Relaxed point defects in Y2Te4O11 (C2/c)

Each is one defect in a periodic cell, named by the atoms that it adds and removes. Nearby atoms may have rearranged, and its site needn't be the most stable one. Unless it was free, the lattice is the bulk crystal's, which may come from another functional.

O in place of one Te atom (O67Te23Y12, charge -6), relaxed in r2SCAN:
102
Lattice="-6.2045 7.6932 -0.0051 -6.2045 -7.6932 -0.0051 -4.3643 0 15.5348" pbc="T T T"
Y -4.896 -1.351 0.564
Y -11.119 1.271 0.56
Y -4.882 3.874 0.631
O -7.293 -5.677 0.698
O -7.287 -0.532 0.71
O -7.255 4.558 0.712
O -2.795 -0.209 0.821
O -9.011 2.351 0.833
O -9.04 -2.738 0.888
O -6.275 2.164 1.41
O -6.329 -2.968 1.485
O -12.512 -0.397 1.525
O -3.623 -2.845 1.954
Te -8.324 -1.387 2.017
O -9.881 -0.301 1.979
Te -2.16 1.149 1.969
O -3.658 2.295 1.978
Te -8.356 3.698 1.975
O -5.125 -5.385 2.505
O -5.011 -0.273 2.516
O -5.126 4.905 2.647
Te -5.667 1.371 3.05
Te -5.644 -3.755 3.191
Te -11.82 -1.078 3.168
O -7.34 0.664 3.528
O -7.38 -4.417 3.712
O -7.331 5.937 3.813
Te -2.895 -1.018 4.64
Te -9.301 1.307 4.605
Te -9.084 -3.716 4.694
O -9.231 -0.487 5.096
O -3.284 2.234 5.132
O -9.553 4.965 5.099
O -10.98 3.022 5.199
O -11.095 1.562 5.434
O -4.748 -0.329 5.68
Te -6.294 3.713 5.748
O -10.82 -3.023 5.756
Te -6.228 -1.551 5.843
O -8.382 2.235 6.005
O -2.173 -0.429 6.229
O -8.188 -3.16 6.263
O -11.566 -0.512 6.857
O -5.657 2.357 6.882
O -7.31 4.696 6.934
O -7.221 -0.568 7.036
O -5.552 -2.786 7.07
Y -9.696 -1.25 7.239
Y -3.456 1.274 7.184
Y -9.677 3.862 7.162
O -7.584 -6.172 7.643
Y -13.144 -0.788 8.061
O -9.046 0.754 8.166
Y -7.063 -4.271 8.266
Y -6.976 1.28 8.354
O -9.543 -4.578 8.462
O -11.12 2.611 8.478
O -9.467 5.725 8.526
O -11.21 -2.387 8.65
O -4.968 0.168 8.557
O -8.306 3.164 9.021
O -8.499 -2.207 9.235
Te -10.427 1.087 9.515
O -8.926 -7.253 9.759
Te -10.48 -3.658 9.767
O -5.9 -2.325 9.791
Te -4.244 -1.045 9.794
O -5.808 2.85 9.88
O -12.55 0.459 10.013
O -13.457 -2.231 10.386
O -7.162 0.128 10.351
O -7.475 -4.769 10.476
Te -7.51 -1.648 10.739
Te -7.716 3.724 10.71
Te -13.941 1.172 11.073
O -9.501 4.441 11.63
O -9.365 -0.793 11.93
O -9.558 -5.618 12.069
Te -11.142 3.684 12.316
Te -11.077 -1.384 12.451
Te -4.992 1.226 12.536
O -11.67 5.367 12.942
O -11.697 0.271 12.997
O -11.903 -4.845 13.065
Te -8.449 -3.735 13.561
O -13.173 -2.297 13.632
Te -14.643 -1.155 13.594
O -6.896 0.302 13.627
Te -8.422 1.425 13.584
O -13.152 2.827 13.606
O -10.46 2.964 13.951
O -10.511 -7.273 14.136
O -10.507 -2.151 14.114
O -7.76 -2.389 14.719
O -13.986 0.203 14.725
O -9.515 0.53 14.823
O -7.833 2.762 14.789
O -9.537 -4.561 14.85
O -9.544 5.692 14.866
Y -11.926 -3.783 15.038
Y -5.707 -1.302 14.953
Y -11.883 1.317 14.955

O in place of one Te atom (O67Te23Y12, charge +1, atomic moments summing to 0.9 μB), loosely relaxed in r2SCAN:
102
Lattice="-6.2045 7.6932 -0.0051 -6.2045 -7.6932 -0.0051 -4.3643 0 15.5348" pbc="T T T"
Y -4.891 -1.263 0.603
Y -11.075 1.29 0.623
Y -4.856 3.878 0.59
O -7.26 -5.711 0.716
O -7.286 -0.524 0.687
O -7.249 4.537 0.694
O -8.982 -2.758 0.817
O -2.812 -0.202 0.848
O -9.002 2.333 0.884
O -6.303 -2.973 1.503
O -6.305 2.168 1.474
O -6.327 7.255 1.492
O -9.911 -0.326 1.948
O -3.668 2.274 1.943
O -3.662 -2.886 2.001
Te -8.346 -1.396 1.958
Te -2.155 1.139 1.989
Te -8.322 3.693 1.989
O -5.105 -5.407 2.627
O -5.134 -0.26 2.603
O -5.095 4.837 2.588
Te -5.566 -3.688 3.106
Te -11.804 -1.159 3.09
Te -5.608 1.451 3.094
O -7.297 -4.361 3.842
O -7.337 0.811 3.832
O -7.335 5.838 3.8
Te -9.039 -3.683 4.603
Te -2.879 -1.209 4.623
Te -9.065 1.486 4.664
O -9.522 -0.244 5.096
O -3.303 2.29 5.057
O -9.511 4.787 5.207
O -10.937 -2.844 5.651
Te -12.465 1.085 5.723
Te -6.284 3.746 5.75
O -4.698 -0.414 5.797
O -10.938 2.237 5.784
Te -6.259 -1.51 5.869
O -8.259 7.278 6.121
O -8.31 -3.017 6.23
O -8.313 2.139 6.281
O -5.573 2.383 6.84
O -11.798 -0.215 6.892
O -7.367 -5.735 6.961
O -7.345 -0.53 7.021
O -7.329 4.577 7.049
O -5.666 -2.808 7.103
Y -9.735 -1.279 7.098
Y -3.515 1.261 7.061
Y -9.765 3.803 7.257
Y -7.074 1.378 8.215
Y -7.146 -4.042 8.328
Y -13.227 -1.27 8.348
O -11.187 -2.455 8.42
O -9.442 -4.673 8.496
O -5.045 0.202 8.507
O -9.408 0.483 8.517
O -9.494 5.563 8.541
O -11.308 2.66 8.648
O -8.646 -7.44 8.949
O -8.5 -2.179 8.991
O -8.538 2.972 9.203
Te -3.881 -0.743 9.626
Te -10.581 -3.722 9.653
Te -10.603 1.283 9.741
O -5.884 2.828 9.693
O -11.952 0.034 9.754
O -6.139 -2.367 10.226
O -7.206 0.401 10.347
O -13.433 -2.341 10.368
Te -7.655 -1.361 10.415
O -7.459 -4.73 10.631
Te -7.812 3.66 10.804
O -8.105 -5.839 11.097
O -9.321 -5.494 11.635
O -9.478 4.365 11.625
O -8.816 -1.455 11.799
Te -11.24 3.759 12.417
Te -11.394 -1.49 12.575
Te -5.222 1.087 12.592
O -11.62 -4.825 12.99
O -11.524 0.292 12.973
O -11.593 5.46 13.02
O -13.052 -2.098 13.483
Te -14.721 -0.978 13.527
Te -8.386 -3.656 13.632
O -6.809 0.468 13.572
Te -8.544 1.564 13.58
O -12.958 3.024 13.692
O -10.353 2.934 13.945
O -10.435 -7.298 14.057
O -10.497 -2.164 14.098
O -13.968 0.312 14.641
O -7.753 2.871 14.648
O -7.764 -2.276 14.753
O -9.424 5.727 14.814
O -9.447 -4.555 14.9
O -9.455 0.615 14.88
Y -11.873 1.351 14.991
Y -11.83 -3.854 15.063
Y -5.681 -1.303 15.061

O in place of one Te atom (O67Te23Y12, charge +5, atomic moments summing to 0.9 μB), loosely relaxed in r2SCAN:
102
Lattice="-6.2045 7.6932 -0.0051 -6.2045 -7.6932 -0.0051 -4.3643 0 15.5348" pbc="T T T"
Y -4.978 4.046 0.39
Y -11.086 1.357 0.548
O -7.338 4.661 0.548
O -7.313 -0.522 0.596
O -7.33 -5.663 0.664
O -9.07 -2.704 0.705
Y -4.949 -1.192 0.708
O -9.035 2.442 0.72
O -2.842 -0.165 0.839
O -6.27 2.27 1.286
O -6.406 7.347 1.437
O -6.395 -2.928 1.508
O -10.018 -0.341 1.787
O -3.739 -2.834 1.946
Te -8.421 -1.369 1.86
Te -8.37 3.772 1.88
Te -2.061 1.097 1.975
O -3.712 2.258 1.982
O -5.136 -5.398 2.545
O -5.147 4.848 2.473
O -5.22 -0.091 2.64
Te -5.391 1.725 2.864
Te -11.796 -1.135 2.989
Te -5.64 -3.717 3.09
O -8.124 1.561 3.636
O -7.336 5.916 3.728
O -7.345 -4.424 3.828
Te -2.888 -1.277 4.548
Te -9.03 -3.676 4.683
Te -9.137 1.306 5.11
O -3.39 2.289 5.057
O -9.452 -0.48 5.22
O -9.374 4.743 5.233
O -10.756 2.149 5.481
Te -12.669 0.789 5.722
O -10.841 -2.934 5.842
Te -6.174 -1.545 5.899
O -4.579 -0.493 5.883
Te -6.211 3.683 5.899
O -8.165 7.316 6.019
O -8.22 -3.1 6.316
O -8.269 2.094 6.534
O -7.357 -5.8 6.912
O -11.776 -0.283 6.943
O -5.555 -2.899 7.045
O -5.586 2.312 7.034
O -7.26 -0.602 7.09
Y -3.536 1.256 7.106
O -7.264 4.583 7.146
Y -9.62 -1.449 7.314
Y -9.65 3.872 7.348
Y -7.059 -4.089 8.268
Y -13.148 -1.321 8.496
Y -7.018 1.196 8.458
O -11.231 2.522 8.531
O -9.406 -4.715 8.564
O -11.129 -2.509 8.599
O -4.973 0.153 8.61
O -9.325 0.406 8.582
O -9.32 5.584 8.61
O -8.549 -7.409 9.011
O -8.302 -2.308 9.32
O -8.488 2.937 9.311
Te -3.759 -0.75 9.707
Te -10.518 -3.814 9.778
Te -10.531 1.261 9.754
O -5.782 -2.721 9.932
O -11.86 -0.023 9.87
O -5.876 2.762 9.888
O -13.381 -2.352 10.523
O -7.088 -0.021 10.666
O -7.398 -4.649 10.754
Te -7.183 -1.838 10.75
Te -7.792 3.639 10.911
O -8.2 -5.559 11.315
O -9.514 4.459 11.677
O -8.536 -2.246 12.026
O -9.209 -5.003 12.127
Te -11.263 3.765 12.227
Te -11.491 -1.447 12.344
O -5.791 -2.109 12.489
Te -5.282 1.191 12.523
O -11.518 0.283 12.919
O -11.791 -4.753 12.96
O -13.022 -2.018 13.417
Te -14.736 -0.858 13.391
O -6.838 0.512 13.527
O -13.166 3.304 13.463
Te -8.565 -3.446 13.625
Te -8.577 1.555 13.562
O -10.393 -2.356 13.761
O -10.543 3.07 13.872
O -10.475 -7.241 13.957
O -9.559 5.793 14.547
O -13.999 0.375 14.56
O -7.857 2.893 14.633
O -7.899 -2.099 14.695
O -9.56 -4.482 14.792
O -9.513 0.612 14.839
Y -5.768 -1.205 14.941
Y -11.915 1.374 14.92
Y -11.917 -3.812 15.01

O in place of one Te atom (O67Te23Y12, charge -1, atomic moments summing to 0.9 μB), loosely relaxed in r2SCAN:
102
Lattice="-6.2045 7.6932 -0.0051 -6.2045 -7.6932 -0.0051 -4.3643 0 15.5348" pbc="T T T"
Y -4.891 -1.283 0.522
Y -4.917 3.897 0.542
Y -11.125 1.323 0.571
O -7.301 -0.525 0.699
O -7.287 4.61 0.696
O -7.295 -5.625 0.769
O -9.037 -2.74 0.84
O -2.82 -0.187 0.828
O -9.018 2.363 0.824
O -6.344 -2.927 1.526
O -6.326 2.189 1.472
O -6.341 7.318 1.534
Te -8.35 3.71 1.943
O -3.699 -2.871 1.99
Te -8.353 -1.4 1.966
O -9.916 -0.3 1.988
Te -2.163 1.136 1.982
O -3.712 2.26 2.01
O -5.1 -5.364 2.611
O -5.11 -0.25 2.561
O -5.11 4.872 2.584
Te -5.555 -3.648 3.097
Te -11.752 -1.106 3.088
Te -5.554 1.467 3.055
O -7.3 0.788 3.848
O -7.275 -4.328 3.911
O -7.275 5.897 3.906
Te -9.018 -3.679 4.672
Te -2.798 -1.17 4.678
Te -9.008 1.431 4.667
O -9.488 -5.399 5.136
O -9.436 -0.293 5.17
O -9.45 4.814 5.201
O -10.878 -2.904 5.758
Te -6.236 -1.45 5.807
O -4.699 -0.34 5.792
Te -12.429 1.098 5.772
O -10.879 2.203 5.806
Te -6.23 3.681 5.799
O -8.261 7.283 6.25
O -8.271 -2.996 6.29
O -8.238 2.143 6.254
O -5.565 -2.816 6.918
O -11.774 -0.254 6.899
O -5.557 2.338 6.934
O -7.313 -5.68 6.984
O -7.294 -0.589 7.083
Y -3.499 1.267 7.145
O -7.289 4.568 7.052
Y -9.687 -1.285 7.202
Y -9.683 3.796 7.236
Y -7.058 -3.867 8.27
Y -7.045 1.269 8.35
Y -13.191 -1.325 8.388
O -9.385 0.563 8.436
O -9.395 -4.645 8.507
O -11.161 -2.472 8.503
O -9.414 5.685 8.477
O -4.949 0.178 8.582
O -11.229 2.711 8.608
O -14.602 0.454 9.141
O -8.465 2.982 9.198
O -8.484 -2.21 9.29
Te -10.515 -3.741 9.718
O -5.838 -2.328 9.713
Te -4.333 -1.179 9.733
O -11.871 0.02 9.674
Te -10.554 1.314 9.716
O -5.804 2.791 9.759
O -7.308 -5.433 10.088
O -14.281 1.196 10.285
O -7.26 0.247 10.352
O -7.24 5.326 10.373
Te -7.786 -1.432 10.897
Te -7.809 3.642 10.852
O -9.496 -0.785 11.613
O -9.529 4.32 11.554
O -9.365 -5.467 12.272
Te -11.29 -1.425 12.434
Te -11.285 3.685 12.439
Te -4.781 1.341 12.537
O -11.697 0.301 12.918
O -11.642 5.432 12.894
O -11.927 -4.831 13.032
Te -8.477 -3.718 13.541
O -13.129 -2.154 13.544
Te -14.663 -1.014 13.556
O -6.934 0.259 13.574
Te -8.386 1.441 13.6
O -13.055 2.967 13.596
O -10.518 -2.122 14.026
O -10.468 3.012 14.008
O -10.491 -7.22 14.176
O -7.792 -2.342 14.711
O -13.979 0.277 14.728
O -9.53 0.576 14.818
O -7.795 2.776 14.798
O -9.505 5.736 14.796
O -9.537 -4.491 14.889
Y -5.739 -1.252 14.913
Y -11.89 1.311 14.938
Y -11.923 -3.799 14.994

O in place of one Te atom (O67Te23Y12, charge -3, atomic moments summing to 0.8 μB), loosely relaxed in r2SCAN:
102
Lattice="-6.2045 7.6932 -0.0051 -6.2045 -7.6932 -0.0051 -4.3643 0 15.5348" pbc="T T T"
Y -4.918 -1.346 0.488
Y -4.935 3.834 0.506
Y -11.152 1.273 0.555
O -7.33 -0.568 0.719
O -7.319 4.567 0.693
O -7.325 -5.651 0.756
O -2.839 -0.239 0.823
O -9.045 2.309 0.849
O -9.067 -2.794 0.856
O -6.362 -2.972 1.51
O -6.35 2.146 1.469
O -6.366 7.285 1.518
Te -8.371 3.672 1.946
O -3.722 -2.916 1.975
Te -8.39 -1.446 1.974
O -9.943 -0.343 2.005
Te -2.186 1.099 1.96
O -3.743 2.208 1.986
O -5.142 -0.297 2.544
O -5.142 -5.414 2.605
O -5.157 4.819 2.562
Te -5.584 1.417 3.047
Te -5.589 -3.693 3.084
Te -11.822 -1.167 3.08
O -7.332 0.76 3.817
O -7.355 5.853 3.804
O -7.307 -4.337 3.881
Te -2.886 -1.184 4.635
Te -9.055 -3.673 4.66
Te -9.038 1.423 4.655
O -9.49 -5.395 5.136
O -9.47 -0.294 5.165
O -9.485 4.796 5.191
O -10.892 -2.879 5.724
Te -6.252 -1.514 5.826
O -4.676 -0.42 5.79
Te -12.45 1.086 5.772
O -10.879 2.185 5.795
Te -6.246 3.699 5.793
O -8.249 7.292 6.129
O -8.285 -2.971 6.249
O -8.23 2.148 6.215
O -11.793 -0.264 6.891
O -5.545 2.373 6.916
O -7.295 -5.709 7.029
O -5.617 -2.873 6.951
O -7.298 -0.553 7.026
O -7.301 4.586 7.044
Y -9.682 -1.284 7.223
Y -3.445 1.252 7.189
Y -9.707 3.756 7.237
Y -7.029 1.304 8.326
Y -7.052 -3.914 8.436
Y -13.259 -1.262 8.407
O -9.384 0.611 8.383
O -9.338 -4.617 8.513
O -11.151 -2.48 8.497
O -5.015 0.24 8.505
O -9.52 5.507 8.484
O -11.203 2.698 8.629
O -8.698 -7.551 8.954
O -8.472 -2.075 9.191
O -8.438 2.971 9.228
Te -4.022 -0.897 9.635
Te -10.469 -3.722 9.717
O -5.881 -2.079 9.739
O -11.825 -0.004 9.667
Te -10.522 1.298 9.727
O -5.742 2.803 9.762
O -7.259 0.341 10.331
O -13.232 2.296 10.253
O -7.302 5.355 10.374
Te -7.478 -1.452 10.715
O -7.356 -4.185 10.762
Te -7.797 3.657 10.88
O -9.503 4.259 11.64
O -9.459 -0.688 11.823
O -9.293 -5.627 12.268
Te -11.128 -1.363 12.411
Te -4.754 1.287 12.535
Te -11.285 3.603 12.471
O -11.686 5.349 12.899
O -11.846 -4.846 13.001
O -11.795 0.271 12.964
Te -8.484 -3.776 13.512
O -13.217 -2.314 13.588
Te -14.649 -1.115 13.573
O -6.937 0.224 13.572
Te -8.414 1.361 13.565
O -13.061 2.922 13.634
O -10.542 -2.134 14.074
O -10.491 2.966 14.075
O -10.529 -7.256 14.197
O -7.809 -2.395 14.698
O -14.006 0.188 14.771
O -9.55 0.521 14.812
O -7.809 2.707 14.762
O -9.566 5.688 14.805
O -9.541 -4.543 14.873
Y -11.955 -3.816 14.946
Y -5.761 -1.303 14.892
Y -11.924 1.255 14.949

O in place of one Te atom (O67Te23Y12, charge -5, atomic moments summing to 0.7 μB), loosely relaxed in r2SCAN:
102
Lattice="-6.2045 7.6932 -0.0051 -6.2045 -7.6932 -0.0051 -4.3643 0 15.5348" pbc="T T T"
Y -4.887 -1.342 0.572
Y -11.102 1.273 0.563
Y -4.878 3.871 0.624
O -7.282 -5.677 0.686
O -7.274 -0.54 0.708
O -7.252 4.566 0.717
O -2.793 -0.201 0.815
O -9.004 2.358 0.818
O -9.029 -2.738 0.871
O -6.277 2.153 1.414
O -6.32 -2.972 1.473
O -12.504 -0.399 1.511
O -3.625 -2.847 1.958
Te -8.319 -1.397 2.01
O -9.869 -0.299 1.981
Te -2.155 1.159 1.959
O -3.655 2.301 1.971
Te -8.353 3.697 1.971
O -5.119 -5.38 2.507
O -5.01 -0.269 2.526
O -5.123 4.902 2.639
Te -5.666 1.375 3.058
Te -5.639 -3.751 3.184
Te -11.809 -1.08 3.15
O -7.335 0.664 3.574
O -7.4 -4.407 3.691
O -7.326 5.944 3.819
Te -2.877 -1.017 4.624
Te -9.3 1.304 4.639
Te -9.087 -3.734 4.666
O -9.266 -0.5 5.097
O -3.299 2.224 5.124
O -9.546 4.965 5.076
O -11.008 3.017 5.207
O -11.111 1.56 5.428
O -4.759 -0.316 5.687
O -10.872 -3.005 5.775
Te -6.252 -1.51 5.825
Te -6.315 3.703 5.778
O -8.417 2.18 6.107
O -8.212 -3.172 6.242
O -2.174 -0.445 6.229
O -5.678 2.341 6.901
O -5.578 -2.763 7.038
O -7.259 -0.566 7.048
O -7.332 4.666 6.991
O -11.521 -0.404 7.06
Y -9.701 3.904 7.117
Y -9.705 -1.318 7.224
Y -3.476 1.266 7.182
O -7.603 -6.142 7.619
Y -13.2 -0.802 8.082
Y -7.108 -4.232 8.214
O -9.135 0.617 8.304
O -9.566 -4.573 8.448
Y -7.031 1.262 8.353
O -11.132 2.652 8.455
O -9.51 5.716 8.5
O -4.985 0.199 8.595
O -11.19 -2.338 8.729
O -8.411 3.069 9.126
O -8.485 -2.243 9.238
Te -10.479 1.227 9.557
O -8.82 -7.315 9.696
Te -10.484 -3.675 9.781
O -5.891 -2.302 9.799
Te -4.276 -1.072 9.787
O -5.85 2.88 9.845
O -12.413 0.455 9.946
O -13.506 -2.21 10.328
O -7.423 -4.805 10.428
O -7.178 0.138 10.363
Te -7.699 3.75 10.735
Te -7.547 -1.633 10.755
Te -13.912 1.147 11.026
O -9.491 4.418 11.668
O -9.395 -0.815 11.81
O -9.483 -5.72 12.012
Te -11.095 -1.396 12.437
Te -11.15 3.704 12.373
Te -4.965 1.202 12.525
O -11.674 5.391 12.95
O -11.808 -4.837 13.038
O -11.662 0.279 12.977
Te -8.431 -3.723 13.562
O -13.144 -2.283 13.617
Te -14.63 -1.148 13.587
O -6.88 0.313 13.61
Te -8.405 1.435 13.59
O -13.12 2.845 13.583
O -10.451 2.977 13.993
O -10.491 -7.276 14.128
O -10.475 -2.145 14.084
O -7.752 -2.378 14.715
O -13.969 0.21 14.715
O -9.513 -4.568 14.838
O -9.497 0.534 14.817
O -7.801 2.777 14.767
O -9.526 5.691 14.855
Y -11.9 -3.783 15.03
Y -5.694 -1.29 14.972
Y -11.872 1.308 14.962

Y in place of one O atom (O65Te24Y13, charge +1), loosely relaxed in r2SCAN:
102
Lattice="-6.2045 7.6932 -0.0051 -6.2045 -7.6932 -0.0051 -4.3643 0 15.5348" pbc="T T T"
O -2.924 -0.082 0.279
Y -4.897 -1.342 0.438
O -7.162 4.38 0.483
Y -11.187 1.28 0.616
Y -4.855 3.83 0.57
O -7.224 -0.511 0.716
O -7.412 -5.688 0.851
O -9.12 2.449 0.881
O -8.742 -2.869 1.029
O -6.204 2.119 1.382
O -6.422 7.203 1.506
O -5.89 -2.976 1.733
O -3.126 -2.289 1.78
Te -2.41 0.754 1.816
O -9.899 -0.298 1.926
Te -8.288 3.824 1.911
Te -8.288 -1.23 2.055
O -3.494 2.337 2.069
O -4.723 -0.094 2.411
Y -7.593 -4.239 2.578
O -5.195 4.812 2.575
O -5.554 -5.481 2.688
Te -5.642 1.414 3.033
Te -11.825 -1.173 3.112
Te -4.812 -3.78 3.25
O -7.299 0.595 3.518
O -7.258 5.946 4.055
O -7.6 -5.118 4.568
Te -2.852 -1.106 4.767
Te -9.186 1.459 4.804
Te -9.201 -4.1 5.181
O -9.497 -0.295 5.22
O -9.419 4.857 5.281
O -10.868 2.208 5.721
Te -6.306 -1.523 5.85
O -4.714 -0.397 5.815
Te -12.548 1.068 5.827
O -11.004 -2.816 5.912
Te -6.312 3.733 5.888
O -2.098 -0.334 6.335
O -8.294 2.132 6.328
O -8.283 -2.968 6.463
O -5.593 2.321 6.931
O -5.59 -2.828 6.988
O -7.333 -5.731 7.15
O -7.316 -0.579 7.112
O -11.794 -0.193 7.05
O -7.358 4.568 7.183
Y -9.746 -1.293 7.268
Y -9.712 3.856 7.309
Y -3.551 1.216 7.395
Y -7.102 -3.856 8.408
Y -13.261 -1.247 8.418
Y -7.099 1.266 8.362
O -9.503 -4.588 8.537
O -9.468 0.558 8.494
O -9.481 5.716 8.507
O -11.221 2.761 8.625
O -11.209 -2.338 8.692
O -5.028 0.203 8.703
O -8.536 -7.274 9.328
O -8.522 2.975 9.252
O -8.551 -2.169 9.355
Te -10.557 -3.698 9.801
O -5.894 -2.264 9.798
Te -4.345 -1.167 9.814
O -12.079 0.309 9.821
Te -10.543 1.42 9.757
O -5.92 2.901 9.755
O -7.352 -4.848 10.427
O -7.349 0.279 10.375
O -7.312 5.406 10.414
Te -7.762 3.673 10.845
Te -7.787 -1.423 10.924
Te -14 1.131 10.931
O -9.54 4.344 11.544
O -9.513 -5.945 11.718
O -9.521 -0.733 11.705
Te -11.223 3.675 12.336
Te -11.251 -1.407 12.437
Te -5.086 0.996 12.425
O -11.771 -4.955 12.824
O -11.643 5.394 12.867
O -11.776 0.27 12.969
O -6.95 0.28 13.314
Te -8.517 -3.808 13.505
Te -8.506 1.423 13.466
O -13.165 2.81 13.515
O -13.126 -2.244 13.61
Te -14.64 -1.09 13.611
O -10.455 2.947 13.908
O -10.517 -2.201 14.013
O -4.367 0.371 14.077
O -7.815 -2.452 14.592
Y -11.966 -3.925 14.74
O -9.587 0.514 14.68
O -7.8 2.72 14.664
O -9.63 -4.631 14.794
O -14.016 0.257 14.756
Y -5.702 -1.444 14.894
O -9.46 5.681 14.872
Y -11.928 1.377 14.959

Y in place of one O atom (O65Te24Y13, charge +3), loosely relaxed in r2SCAN:
102
Lattice="-6.2045 7.6932 -0.0051 -6.2045 -7.6932 -0.0051 -4.3643 0 15.5348" pbc="T T T"
Y -4.923 -1.204 0.399
Y -11.104 1.293 0.631
Y -4.869 3.902 0.594
O -7.279 -5.659 0.729
O -7.31 -0.497 0.652
O -2.821 -0.202 0.708
O -7.264 4.564 0.701
O -9.004 -2.757 0.823
O -9.011 2.364 0.796
O -6.261 -2.914 1.358
O -6.371 2.212 1.507
O -6.354 7.306 1.583
O -3.643 -2.849 1.924
Te -8.332 -1.395 1.936
Te -2.192 1.097 1.897
O -3.775 2.19 1.921
O -9.897 -0.302 2.03
Te -8.264 3.616 1.952
O -5.135 -0.315 2.487
O -4.999 -5.211 2.593
O -5.114 4.843 2.629
Te -5.303 -3.424 2.901
Te -5.554 1.393 3.028
Te -11.794 -1.144 3.156
O -7.361 0.768 3.787
O -7.316 5.806 3.889
O -7.193 -4.263 4.234
Te -2.797 -1.17 4.639
Te -9.098 1.193 4.616
Te -9.201 -3.622 4.858
O -9.573 4.8 5.02
Te -6.696 -5.956 5.059
O -9.463 -5.427 5.219
O -9.326 -0.512 5.286
Te -6.334 3.421 5.702
O -10.985 -3.101 5.774
Te -6.333 -1.484 5.84
O -4.809 -0.382 5.8
O -11.139 2.128 5.841
O -8.349 2.039 6.153
O -8.36 7.162 6.278
O -8.433 -3.012 6.473
O -5.631 -2.914 6.883
O -5.66 2.175 6.92
O -7.41 4.346 6.909
Y -9.732 3.799 7.029
O -11.834 -0.492 7.103
Y -3.616 1.115 7.179
O -7.247 -0.803 7.347
Y -9.841 -1.279 7.381
Y -12.273 1.348 7.846
Y -13.295 -1.668 8.228
O -9.472 5.578 8.429
O -9.434 -4.683 8.451
Y -7.19 -3.267 8.477
O -9.342 0.631 8.542
Y -7.021 1.198 8.453
O -11.211 -2.582 8.652
O -4.907 0.166 8.736
O -10.916 2.823 8.731
O -14.275 0.477 8.863
O -8.381 2.949 9.373
O -8.605 -1.989 9.543
Te -10.483 -3.896 9.797
Te -4.223 -1.242 9.786
O -11.711 0.483 9.849
O -5.864 2.763 9.845
O -5.816 -2.221 9.886
O -7.15 -4.917 9.972
Te -10.126 1.563 9.977
O -13.492 -2.252 10.39
O -7.334 0.396 10.543
Te -13.95 1.163 10.678
Te -7.672 3.733 10.971
Te -7.855 -1.267 11.148
O -9.472 -5.95 11.247
O -9.477 4.352 11.586
O -9.509 -0.573 11.826
Te -11.227 3.75 12.391
Te -11.319 -1.425 12.46
Te -5.131 1.082 12.484
O -11.595 -4.85 12.93
O -11.813 0.281 12.923
O -11.61 5.473 12.916
O -13.076 -2.183 13.524
O -6.874 0.423 13.482
Te -8.48 1.586 13.539
O -13.083 2.929 13.499
Te -8.462 -3.708 13.566
Te -14.653 -1.048 13.576
O -10.47 -7.277 14.033
O -10.483 -2.127 14.02
O -10.437 3.004 13.958
O -7.765 -2.315 14.62
O -14.008 0.268 14.734
O -7.751 2.847 14.703
O -9.527 0.654 14.765
O -9.486 5.722 14.834
O -9.488 -4.573 14.854
Y -11.92 1.324 14.904
Y -11.866 -3.817 14.976
Y -5.657 -1.309 14.966

Y in place of one O atom (O65Te24Y13, charge +5), loosely relaxed in r2SCAN:
102
Lattice="-6.2045 7.6932 -0.0051 -6.2045 -7.6932 -0.0051 -4.3643 0 15.5348" pbc="T T T"
Y -4.843 -1.349 0.527
Y -11.086 1.288 0.481
Y -4.851 3.783 0.507
O -7.251 -0.629 0.594
O -7.294 -5.701 0.687
O -7.163 4.497 0.72
O -8.966 -2.871 0.822
O -2.758 -0.309 0.825
O -9.024 2.39 0.782
O -6.336 2.08 1.442
O -6.278 7.264 1.393
O -6.238 -3.041 1.468
Te -8.27 -1.498 1.878
O -9.879 -0.4 1.929
Te -2.066 1.032 1.926
O -3.754 2.056 1.955
Te -8.159 3.55 1.968
O -3.393 -2.79 2.24
O -5.181 -0.348 2.536
O -5.225 -5.533 2.626
O -4.995 4.793 2.551
Te -11.606 -1.135 2.914
Te -5.392 1.427 2.97
Te -5.746 -3.836 3.114
O -7.275 5.812 3.642
O -7.518 -4.336 3.751
Te -2.912 -1.619 3.975
O -7.403 0.572 4.251
Te -9.155 -3.389 4.584
Te -8.985 1.453 4.758
O -3.679 2.643 4.875
O -9.287 4.57 5.013
O -9.921 -0.005 5.416
Te -6.287 -1.195 5.479
O -4.907 0.024 5.45
Te -12.944 0.578 5.595
O -11.01 -2.623 5.691
O -2.204 -0.28 5.669
Te -6.289 3.868 5.742
O -8.408 -2.905 6.265
O -8.386 2.241 6.379
O -7.532 -5.687 6.547
O -5.361 -2.56 6.557
Y -3.714 1.419 6.71
O -5.622 2.573 6.934
O -7.312 4.781 7.021
O -7.247 -0.701 7.056
O -12.275 -0.13 7.204
Y -9.552 4.116 7.215
Y -9.81 -1.239 7.262
Y -6.892 -2.95 8.043
Y -6.994 1.301 8.249
O -4.764 0.336 8.405
O -9.307 0.612 8.403
O -9.198 -4.803 8.461
O -11.187 2.751 8.457
O -11.063 -2.582 8.595
O -9.24 5.821 8.576
Y -13.248 1.637 8.685
Y -13.132 -1.601 8.808
O -8.358 3.061 9.231
O -8.461 -2.01 9.3
O -5.674 -2.031 9.581
Te -10.331 -3.919 9.718
Te -4.152 -0.855 9.714
O -11.729 0.315 9.745
Te -10.266 1.52 9.693
O -14.39 0.212 9.823
O -5.715 2.712 9.782
O -7.233 0.396 10.332
O -7.162 -4.932 10.58
O -13.141 -2.596 10.708
Te -7.682 -1.302 10.908
Te -7.553 3.386 10.955
O -9.347 -0.684 11.711
Te -13.864 1.322 11.673
O -9.217 4.274 11.817
O -9.454 -5.795 11.883
Te -11.118 -1.432 12.447
Te -10.989 3.725 12.392
Te -5.067 1.046 12.548
O -11.764 -4.905 12.91
O -11.551 0.294 12.93
O -11.556 5.401 12.9
O -13.304 2.64 13.344
Te -8.491 -3.659 13.539
O -6.854 0.26 13.519
O -12.933 -2.206 13.596
Te -14.562 -1.223 13.57
Te -8.426 1.39 13.585
O -10.33 -2.167 14.023
O -10.47 -7.307 14.115
O -10.48 2.956 14.051
O -13.954 0.19 14.665
O -7.734 2.729 14.7
O -9.55 -4.579 14.766
O -7.67 -2.513 14.773
O -9.432 5.622 14.837
Y -11.863 -3.869 14.923
O -9.456 0.514 14.864
Y -11.869 1.249 14.94
Y -5.612 -1.383 14.971
